Relaxed crystal structures

Li3LuN2 (Ia-3), relaxed in r2SCAN:
{"group": "Ia-3", "cell": {"a": 10.25}, "sites": [["Lu", "16c", 0.124, 0.124, 0.124], ["Li", "48e", 0.1583, 0.395, 0.1119], ["N", "8a", 0, 0, 0], ["N", "24d", 0.2462, 0, 0.25]]}

LiLuMgN2 (P3m1), relaxed in r2SCAN:
{"group": "P3m1", "cell": {"a": 3.411, "c": 5.673}, "sites": [["Lu", "1a", 0, 0, 0], ["N", "1b", "1/3", "2/3", 0.2178], ["N", "1c", "2/3", "1/3", 0.7374], ["Mg", "1b", "1/3", "2/3", 0.5957], ["Li", "1c", "2/3", "1/3", 0.3368]]}

LiCaLuMg3N4 (Pc), relaxed in r2SCAN:
{"group": "Pc", "cell": {"a": 5.871, "b": 6.962, "c": 6.012, "beta": 89.99}, "sites": [["Lu", "2a", 0, 0.8858, 0], ["Ca", "2a", 0.0389, 0.3752, -0.0105], ["N", "2a", 0.2618, 0.8834, 0.3197], ["N", "2a", 0.3051, 0.3735, 0.3184], ["N", "2a", 0.7844, 0.8815, 0.6686], ["N", "2a", 0.7755, 0.3676, 0.6445], ["Li", "2a", 0.6796, 0.8666, 0.333], ["Mg", "2a", 0.6723, 0.3819, 0.3116], ["Mg", "2a", 0.4054, 0.8862, 0.653], ["Mg", "2a", 0.3981, 0.3579, 0.6548]]}

LiCaLuMg3N4 (P1), relaxed in r2SCAN:
{"group": "P1", "cell": {"a": 5.843, "b": 6.98, "c": 6.018, "alpha": 90.01, "beta": 90.06, "gamma": 90.01}, "sites": [["Lu", "1a", 0, 0.875, 0], ["Lu", "1a", 0.0328, 0.1324, 0.4982], ["Ca", "1a", 0.0482, 0.3789, -0.0065], ["Ca", "1a", 0.0271, 0.6261, 0.4989], ["N", "1a", 0.2527, 0.8841, 0.3315], ["N", "1a", 0.2773, 0.118, 0.8251], ["N", "1a", 0.2892, 0.3678, 0.3288], ["N", "1a", 0.2855, 0.6401, 0.839], ["N", "1a", 0.7733, 0.8837, 0.6789], ["N", "1a", 0.7749, 0.1232, 0.165], ["N", "1a", 0.7882, 0.3705, 0.6524], ["N", "1a", 0.7663, 0.6317, 0.1559], ["Li", "1a", 0.6888, 0.8773, 0.3441], ["Mg", "1a", 0.6543, 0.1441, 0.8229], ["Mg", "1a", 0.6596, 0.3778, 0.3306], ["Mg", "1a", 0.6548, 0.6083, 0.8224], ["Mg", "1a", 0.3944, 0.8757, 0.6575], ["Mg", "1a", 0.3979, 0.1105, 0.166], ["Li", "1a", 0.3711, 0.3799, 0.6558], ["Mg", "1a", 0.3956, 0.6453, 0.1718]]}

LiCaLuMg3N4 (P21/m), relaxed in r2SCAN:
{"group": "P2_1/m", "cell": {"a": 6.045, "b": 3.46, "c": 11.785, "beta": 89.68}, "sites": [["Lu", "2e", 0.2377, 0.25, -0.0075], ["Ca", "2e", 0.2468, 0.25, 0.4932], ["N", "2e", 0.0858, 0.75, 0.1123], ["N", "2e", 0.5814, 0.25, 0.1169], ["N", "2e", 0.916, 0.25, 0.3688], ["N", "2e", 0.413, 0.75, 0.3557], ["Li", "2e", 0.9246, 0.25, 0.1752], ["Mg", "2e", 0.4098, 0.75, 0.1762], ["Mg", "2e", 0.0658, 0.75, 0.3103], ["Mg", "2e", 0.5969, 0.25, 0.3133]]}

Li2CaLuMgAlN4 (P21/c), relaxed in r2SCAN:
{"group": "P2_1/c", "cell": {"a": 11.365, "b": 6.776, "c": 5.849, "beta": 89.86}, "sites": [["Lu", "4e", 0.0013, 0.1258, 0.2455], ["Ca", "4e", 0.5023, 0.1239, 0.2488], ["N", "4e", 0.1269, 0.1254, 0.5814], ["N", "4e", 0.1108, 0.6272, 0.5839], ["Li", "4e", 0.1681, 0.1225, 0.9127], ["Li", "4e", 0.167, 0.6266, 0.9197], ["Al", "4e", 0.2957, 0.1266, 0.5765], ["Mg", "4e", 0.2934, 0.6238, 0.5879], ["N", "4e", 0.3539, 0.1411, 0.9001], ["N", "4e", 0.3593, 0.6088, 0.9312]]}

LiCaLuMg3N4 (Pm), relaxed in r2SCAN:
{"group": "Pm", "cell": {"a": 12.089, "b": 3.457, "c": 5.865, "beta": 89.63}, "sites": [["Lu", "1a", 0, 0, 0], ["Lu", "1b", 0.2425, 0.5, 0.0083], ["Ca", "1a", 0.5043, 0, 0.0433], ["Ca", "1b", 0.7605, 0.5, 0.0369], ["N", "1a", 0.1696, 0, 0.2593], ["N", "1b", 0.4169, 0.5, 0.3065], ["N", "1a", 0.6763, 0, 0.3088], ["N", "1b", 0.9296, 0.5, 0.2658], ["N", "1a", 0.8447, 0, 0.7785], ["N", "1b", 0.0889, 0.5, 0.7884], ["N", "1a", 0.3313, 0, 0.7856], ["N", "1b", 0.5873, 0.5, 0.7744], ["Li", "1a", 0.1681, 0, 0.6746], ["Li", "1b", 0.9177, 0.5, 0.6793], ["Mg", "1b", 0.4226, 0.5, 0.6761], ["Mg", "1a", 0.6766, 0, 0.6808], ["Mg", "1a", 0.8498, 0, 0.4086], ["Mg", "1b", 0.0859, 0.5, 0.4095], ["Mg", "1a", 0.3279, 0, 0.3981], ["Mg", "1b", 0.591, 0.5, 0.3992]]}

Li3CaLuSiN4 (C2/m), relaxed in r2SCAN:
{"group": "C2/m", "cell": {"a": 11.489, "b": 6.674, "c": 5.522, "beta": 90.26}, "sites": [["Lu", "2a", 0, 0, 0], ["Lu", "2b", 0, 0.5, 0], ["Ca", "4e", 0.25, 0.25, 0], ["Si", "4i", 0.1668, 0.5, 0.6215], ["N", "4i", 0.1615, 0.5, 0.3074], ["N", "4i", 0.1827, 0, 0.2641], ["N", "8j", 0.413, 0.2253, 0.2499], ["Li", "4i", 0.1667, 0, 0.6251], ["Li", "8j", 0.4163, 0.2566, 0.6163]]}

Li3CaLuSiN4 (C2/m), relaxed in r2SCAN:
{"group": "C2/m", "cell": {"a": 11.764, "b": 6.715, "c": 5.447, "beta": 89.99}, "sites": [["Ca", "2a", 0, 0, 0], ["Ca", "2b", 0, 0.5, 0], ["Lu", "4e", 0.25, 0.25, 0], ["Si", "4i", 0.1676, 0.5, 0.6157], ["N", "4i", 0.1716, 0.5, 0.2906], ["N", "4i", 0.1869, 0, 0.2508], ["N", "8j", 0.4017, 0.2211, 0.2644], ["Li", "4i", 0.162, 0, 0.6166], ["Li", "8j", 0.4199, 0.2509, 0.6246]]}

Li3CaLuSiN4 (P21/m), relaxed in r2SCAN:
{"group": "P2_1/m", "cell": {"a": 5.42, "b": 6.735, "c": 5.891, "beta": 89.64}, "sites": [["Lu", "2c", 0, 0, 0.5], ["Ca", "2e", 0.0356, 0.75, 0.9929], ["Si", "2e", 0.6196, 0.75, 0.323], ["N", "2e", 0.2915, 0.75, 0.333], ["N", "2e", 0.7453, 0.75, 0.6134], ["N", "4f", 0.7411, 0.533, 0.1885], ["Li", "2e", 0.6164, 0.25, 0.3387], ["Li", "4f", 0.6221, -0.0233, 0.8377]]}

Li2CaLuMgGaN4 (P21/m), relaxed in r2SCAN:
{"group": "P2_1/m", "cell": {"a": 5.643, "b": 6.838, "c": 6.021, "beta": 90.28}, "sites": [["Lu", "2c", 0, 0, 0.5], ["Ca", "2e", -0.0008, 0.75, 0.9952], ["Ga", "2e", 0.6197, 0.75, 0.3188], ["N", "2e", 0.2621, 0.75, 0.3455], ["N", "2e", 0.7577, 0.75, 0.6403], ["N", "4f", 0.7448, 0.5083, 0.1811], ["Mg", "2e", 0.6096, 0.25, 0.3195], ["Li", "4f", 0.6418, 0.0056, 0.8483]]}

Li2CaLuMgAlN4 (P21/c), relaxed in PBE0:
{"group": "P2_1/c", "cell": {"a": 11.355, "b": 6.778, "c": 5.85, "beta": 89.87}, "sites": [["Lu", "4e", 0.0014, 0.1257, 0.2455], ["Ca", "4e", 0.5023, 0.1238, 0.249], ["N", "4e", 0.1273, 0.1254, 0.5813], ["N", "4e", 0.1112, 0.6272, 0.5839], ["Li", "4e", 0.1689, 0.1224, 0.9124], ["Li", "4e", 0.1678, 0.6266, 0.92], ["Al", "4e", 0.2959, 0.1267, 0.5763], ["Mg", "4e", 0.2934, 0.6238, 0.5881], ["N", "4e", 0.3542, 0.1412, 0.8999], ["N", "4e", 0.3594, 0.6087, 0.9314]]}

Li2CaLuMgAlN4 (P21/m), relaxed in r2SCAN:
{"group": "P2_1/m", "cell": {"a": 5.623, "b": 6.806, "c": 5.993, "beta": 90.37}, "sites": [["Lu", "2c", 0, 0, 0.5], ["Ca", "2e", 0.0022, 0.75, 0.9964], ["Al", "2e", 0.6191, 0.75, 0.3213], ["N", "2e", 0.2735, 0.75, 0.3434], ["N", "2e", 0.7543, 0.75, 0.6304], ["N", "4f", 0.7414, 0.5155, 0.1849], ["Mg", "2e", 0.6112, 0.25, 0.3176], ["Li", "4f", 0.6414, 0.0029, 0.8489]]}

Li2CaLuMgAlN4 (Pc), relaxed in r2SCAN:
{"group": "Pc", "cell": {"a": 22.795, "b": 6.795, "c": 5.847, "beta": 90.04}, "sites": [["N", "2a", 0.0004, 0.1234, -0.0003], ["N", "2a", 0, 0.6264, 0], ["Lu", "2a", 0.0593, 0.1273, 0.6687], ["Lu", "2a", 0.0584, 0.6219, 0.6637], ["N", "2a", 0.123, 0.1234, 0.3362], ["N", "2a", 0.1152, 0.6251, 0.3325], ["Li", "2a", 0.1425, 0.1277, 0.0049], ["Li", "2a", 0.1421, 0.6228, -0.0048], ["Al", "2a", 0.2065, 0.1221, 0.3418], ["Mg", "2a", 0.2052, 0.6285, 0.326], ["N", "2a", 0.2369, 0.1082, 0.0165], ["N", "2a", 0.239, 0.6417, 0.9842], ["Ca", "2a", 0.3115, 0.1228, 0.669], ["Ca", "2a", 0.3041, 0.6283, 0.6604], ["N", "2a", 0.3774, 0.6037, 0.3094], ["N", "2a", 0.3815, 0.1428, 0.3501], ["Al", "2a", 0.4042, 0.6112, -0.0065], ["Li", "2a", 0.4004, 0.1459, 0.0029], ["Al", "2a", 0.4646, 0.1109, 0.3386], ["Li", "2a", 0.4674, 0.6473, 0.3295], ["N", "2a", 0.4931, 0.104, 0.022], ["N", "2a", 0.4889, 0.6432, 0.9831], ["Ca", "2a", 0.5636, 0.1298, 0.6711], ["Ca", "2a", 0.5558, 0.6217, 0.663], ["N", "2a", 0.634, 0.6076, 0.3144], ["N", "2a", 0.6317, 0.1418, 0.3489], ["Al", "2a", 0.6621, 0.6222, -0.0097], ["Mg", "2a", 0.6629, 0.1281, 0.006], ["Li", "2a", 0.7262, 0.1215, 0.3354], ["Li", "2a", 0.7256, 0.6291, 0.328], ["N", "2a", 0.7472, 0.6238, -0.0032], ["N", "2a", 0.7546, 0.1254, -0.0013], ["Mg", "2a", 0.7905, 0.1237, 0.6657], ["Mg", "2a", 0.789, 0.6256, 0.6644], ["Li", "2a", 0.8553, 0.1257, 0], ["Li", "2a", 0.8573, 0.6247, -0.0016], ["N", "2a", 0.8817, 0.1264, 0.665], ["N", "2a", 0.8809, 0.6233, 0.6667], ["Lu", "2a", 0.9396, 0.1242, 0.3329], ["Lu", "2a", 0.9389, 0.6258, 0.3327]]}
